Relaxed structures from a DFT study of one Sc atom on free-standing monolayer 1H-WSe2 with two Se vacancies, one in each face and as close as they can be

They can include metastable forms and reference structures, such as a clean host or a free molecule. Learned potentials proposed many of the starting structures, and made any amorphous part.

A slab (ScSe52W27, net moment 1 μB), relaxed in r2SCAN+rVV10:
80
Lattice="14.8463 8.5715 0 -14.8463 8.5715 0 0 0 17" pbc="T T F"
Se 1.579 2.749 6.622
Se -1.619 2.829 6.582
Se 4.918 2.841 6.631
Se -9.908 5.72 6.617
Se -6.603 5.718 6.625
Se -3.299 5.704 6.621
Se -0.002 5.704 6.617
Se 3.281 5.675 6.628
Se 6.596 5.709 6.632
Se 9.92 5.729 6.628
Se -11.676 8.566 6.622
Se -8.292 8.578 6.628
Se -4.958 8.581 6.631
Se -1.655 8.578 6.623
Se 1.649 8.568 6.625
Se 4.95 8.561 6.631
Se 8.28 8.575 6.628
Se 11.638 8.57 6.602
Se -6.606 11.432 6.632
Se -0.004 11.441 6.616
Se 3.289 11.437 6.621
Se 6.599 11.423 6.623
Se 9.904 11.422 6.615
Se -3.281 11.459 6.628
Se 1.64 14.33 6.583
Se -1.605 14.369 6.603
W -1.471 0.925 8.232
W 0.066 15.412 8.233
W 1.392 0.802 8.292
W -6.595 3.807 8.286
W -3.288 3.782 8.275
W -0.022 3.78 8.269
W 3.255 3.757 8.288
W 6.582 3.802 8.295
W 4.935 6.648 8.293
W -8.264 6.669 8.286
W -4.948 6.665 8.288
W -1.65 6.662 8.282
W 1.642 6.654 8.286
W 8.262 6.669 8.29
W 11.595 6.696 8.27
W -9.966 9.514 8.288
W -6.622 9.524 8.293
W -3.299 9.542 8.29
W -0.002 9.531 8.286
W 3.296 9.528 8.288
W 6.612 9.518 8.29
W 9.951 9.532 8.279
W -4.941 12.394 8.29
W -1.617 12.426 8.279
W 1.63 12.408 8.276
W 4.943 12.385 8.282
W 3.262 15.236 8.27
Se 1.559 2.734 9.942
Se -1.611 2.777 9.938
Se -4.938 2.855 9.945
Se -6.604 5.717 9.949
Se -3.293 5.695 9.944
Se -0.007 5.695 9.941
Se 9.93 5.735 9.941
Se -11.698 8.556 9.942
Se -4.956 8.578 9.949
Se -1.652 8.573 9.949
Se 1.647 8.568 9.949
Se 4.949 8.565 9.949
Se 8.286 8.578 9.946
Se 11.682 8.593 9.944
Se 0.002 11.443 9.945
Se 3.284 11.446 9.944
Se 6.597 11.428 9.949
Se -3.276 11.462 9.946
Se 4.928 14.292 9.941
Se -1.564 14.397 9.944
Se 1.598 14.362 9.939
Se 4.914 2.839 9.951
Se 3.276 5.675 9.95
Se 6.598 5.711 9.954
Se -8.294 8.574 9.95
Se -6.602 11.432 9.954
Sc 14.604 8.436 10.418

A slab (ScSe52W27, net moment 1 μB), relaxed in r2SCAN+rVV10:
80
Lattice="14.8463 8.5715 0 -14.8463 8.5715 0 0 0 17" pbc="T T F"
Se -1.602 2.792 6.604
Se 1.601 2.799 6.601
Se -4.939 2.871 6.617
Se 4.937 2.872 6.614
Se -9.908 5.738 6.618
Se -6.593 5.733 6.624
Se -3.285 5.7 6.629
Se -0.002 5.705 6.628
Se 3.283 5.702 6.628
Se 6.59 5.734 6.623
Se 9.905 5.737 6.617
Se -11.589 8.574 6.582
Se -8.26 8.593 6.621
Se -4.939 8.591 6.631
Se -1.646 8.593 6.632
Se 1.643 8.594 6.632
Se 4.936 8.593 6.631
Se 8.258 8.593 6.621
Se 11.589 8.575 6.584
Se -6.596 11.447 6.624
Se 6.593 11.447 6.625
Se -3.275 11.48 6.629
Se -0.001 11.48 6.631
Se 3.271 11.482 6.629
Se -1.594 14.415 6.622
Se 1.588 14.418 6.623
W -13.313 9.403 8.229
W 13.313 9.394 8.234
W -6.594 3.824 8.287
W -3.278 3.775 8.281
W 0 3.771 8.27
W 3.277 3.777 8.278
W 6.591 3.825 8.285
W -11.565 6.718 8.27
W -8.254 6.686 8.283
W -4.937 6.674 8.29
W -1.645 6.67 8.29
W 1.642 6.671 8.29
W 4.934 6.675 8.289
W 8.251 6.686 8.282
W 11.562 6.715 8.271
W -9.931 9.545 8.275
W -6.603 9.54 8.288
W 6.601 9.541 8.289
W 9.928 9.544 8.276
W -3.29 9.561 8.293
W -0.001 9.559 8.295
W 3.287 9.562 8.293
W -4.942 12.41 8.286
W 4.939 12.41 8.287
W -1.627 12.461 8.288
W 1.623 12.463 8.288
W -0.008 15.552 8.293
Se -1.598 2.744 9.945
Se 1.599 2.748 9.943
Se -4.94 2.865 9.946
Se 4.938 2.866 9.945
Se -9.914 5.747 9.941
Se -6.598 5.733 9.949
Se -3.285 5.694 9.947
Se -0.001 5.693 9.942
Se 3.283 5.695 9.946
Se 6.595 5.733 9.948
Se 9.91 5.746 9.942
Se -11.64 8.596 9.937
Se -8.272 8.593 9.944
Se -4.943 8.591 9.949
Se 4.94 8.592 9.949
Se 8.268 8.593 9.945
Se 11.636 8.594 9.939
Se -6.597 11.449 9.949
Se 6.594 11.449 9.95
Se -1.591 14.439 9.943
Se 1.585 14.443 9.942
Se -1.647 8.59 9.954
Se 1.644 8.59 9.954
Se -3.278 11.483 9.951
Se -0.002 11.484 9.951
Se 3.274 11.485 9.951
Sc 0.011 0.293 10.418

A slab (ScSe52W27, net moment 1 μB), relaxed in r2SCAN+rVV10:
80
Lattice="14.8463 8.5715 0 -14.8463 8.5715 0 0 0 17" pbc="T T F"
Se 3.266 5.947 6.722
Se -8.049 8.439 6.726
Se -1.858 14.251 6.736
Se 1.647 2.963 6.809
Se -6.524 5.628 6.834
Se -3.244 5.613 6.84
Se 6.514 5.704 6.836
Se 9.761 5.652 6.825
Se -11.387 8.482 6.815
Se -4.883 8.5 6.834
Se 8.206 8.543 6.825
Se 11.491 8.464 6.791
Se -1.641 8.572 6.829
Se 1.603 8.679 6.834
Se 4.913 8.662 6.837
Se -6.646 11.376 6.836
Se -3.356 11.391 6.828
Se 6.604 11.417 6.832
Se 9.929 11.356 6.836
Se -0.043 11.523 6.844
Se 3.224 11.547 6.847
Se 5.028 14.233 6.785
Se -1.596 2.597 6.874
Se 4.865 2.82 6.901
Se -0.007 5.713 6.851
Se 1.444 14.583 6.907
W -3.249 3.682 8.5
W -0.045 3.769 8.5
W 6.566 3.796 8.5
W 3.211 4.257 8.5
W -8.168 6.6 8.5
W -4.887 6.587 8.5
W 8.153 6.643 8.5
W 11.392 6.594 8.5
W -1.642 6.659 8.5
W 4.89 6.748 8.5
W 1.641 6.766 8.5
Sc -13.705 8.568 8.5
W 13.128 9.14 8.5
W -9.524 9.266 8.5
W -6.542 9.446 8.5
W -3.287 9.495 8.5
W 6.589 9.533 8.5
W 9.864 9.454 8.5
W -0.041 9.6 8.5
W 3.253 9.624 8.5
W -11.803 10.326 8.5
W -5.017 12.327 8.5
W 8.283 12.313 8.5
W -1.751 12.389 8.5
W 4.959 12.397 8.5
W 1.562 12.541 8.5
W 3.453 15.139 8.5
W -0.515 15.271 8.5
Se -1.596 2.597 10.126
Se 4.865 2.82 10.1
Se -0.007 5.714 10.149
Se 1.444 14.583 10.092
Se 1.647 2.963 10.192
Se -6.524 5.628 10.166
Se -3.244 5.613 10.16
Se 6.514 5.705 10.164
Se 9.761 5.652 10.175
Se -11.387 8.481 10.185
Se -4.883 8.5 10.166
Se 8.206 8.543 10.175
Se 11.491 8.464 10.209
Se -1.641 8.572 10.171
Se 1.604 8.679 10.166
Se 4.913 8.662 10.162
Se -6.646 11.376 10.164
Se -3.356 11.391 10.172
Se 6.604 11.417 10.168
Se 9.929 11.356 10.164
Se -0.043 11.523 10.156
Se 3.224 11.547 10.153
Se 5.028 14.233 10.215
Se 3.266 5.947 10.278
Se -8.048 8.439 10.274
Se -1.858 14.251 10.264

A slab (ScSe52W27, net moment 1 μB), relaxed in r2SCAN+rVV10:
80
Lattice="14.8463 8.5715 0 -14.8463 8.5715 0 0 0 17" pbc="T T F"
Se 1.74 3.323 6.636
Se -1.899 14.119 6.645
Se -4.837 2.826 6.843
Se 4.954 2.929 6.836
Se -3.232 5.643 6.846
Se -9.824 5.703 6.754
Se -6.558 5.703 6.845
Se 9.819 5.689 6.832
Se 6.59 5.769 6.837
Se 0.007 5.871 6.806
Se 3.364 5.936 6.811
Se -4.981 8.517 6.831
Se 11.713 8.499 6.838
Se -8.308 8.585 6.847
Se -1.673 8.6 6.833
Se 8.324 8.598 6.84
Se 1.669 8.68 6.837
Se 4.994 8.703 6.826
Se -3.396 11.344 6.814
Se -6.632 11.407 6.837
Se -0.043 11.447 6.833
Se 3.265 11.542 6.848
Se 6.653 11.465 6.842
Se -1.42 2.638 6.926
Se -11.703 8.575 6.855
Se 1.508 14.472 6.856
Sc 1.859 1.736 8.499
W -3.166 3.712 8.501
W -6.518 3.797 8.502
W 6.596 3.843 8.501
W 0.064 4.027 8.501
W 3.42 4.079 8.501
W -11.351 6.574 8.501
W -4.903 6.626 8.502
W -8.251 6.654 8.501
W -1.636 6.715 8.501
W 8.236 6.689 8.501
W 1.675 6.79 8.501
W 4.984 6.823 8.501
W 13.469 9.104 8.501
W -6.625 9.495 8.501
W -3.359 9.486 8.502
W 10.018 9.493 8.501
W -9.947 9.6 8.501
W -0.018 9.569 8.502
W 3.326 9.634 8.502
W 6.665 9.575 8.502
W -4.991 12.349 8.502
W -1.769 12.275 8.502
W 4.976 12.442 8.502
W 1.567 12.459 8.502
W -0.538 14.817 8.501
W -3.346 15.155 8.501
W 1.17 16.438 8.501
Se -1.419 2.638 10.075
Se -11.704 8.576 10.147
Se 1.508 14.472 10.147
Se -4.836 2.826 10.159
Se 4.953 2.929 10.165
Se -3.232 5.643 10.156
Se -9.824 5.703 10.249
Se -6.558 5.703 10.158
Se 9.819 5.689 10.171
Se 6.59 5.769 10.165
Se 0.007 5.871 10.197
Se 3.364 5.935 10.191
Se -4.981 8.517 10.172
Se 11.713 8.5 10.165
Se -8.308 8.586 10.156
Se -1.673 8.6 10.17
Se 8.324 8.598 10.163
Se 1.669 8.68 10.166
Se 4.994 8.703 10.177
Se -3.396 11.344 10.189
Se -6.632 11.408 10.165
Se -0.043 11.447 10.17
Se 3.265 11.542 10.155
Se 6.653 11.465 10.161
Se 1.74 3.322 10.363
Se -1.899 14.119 10.358
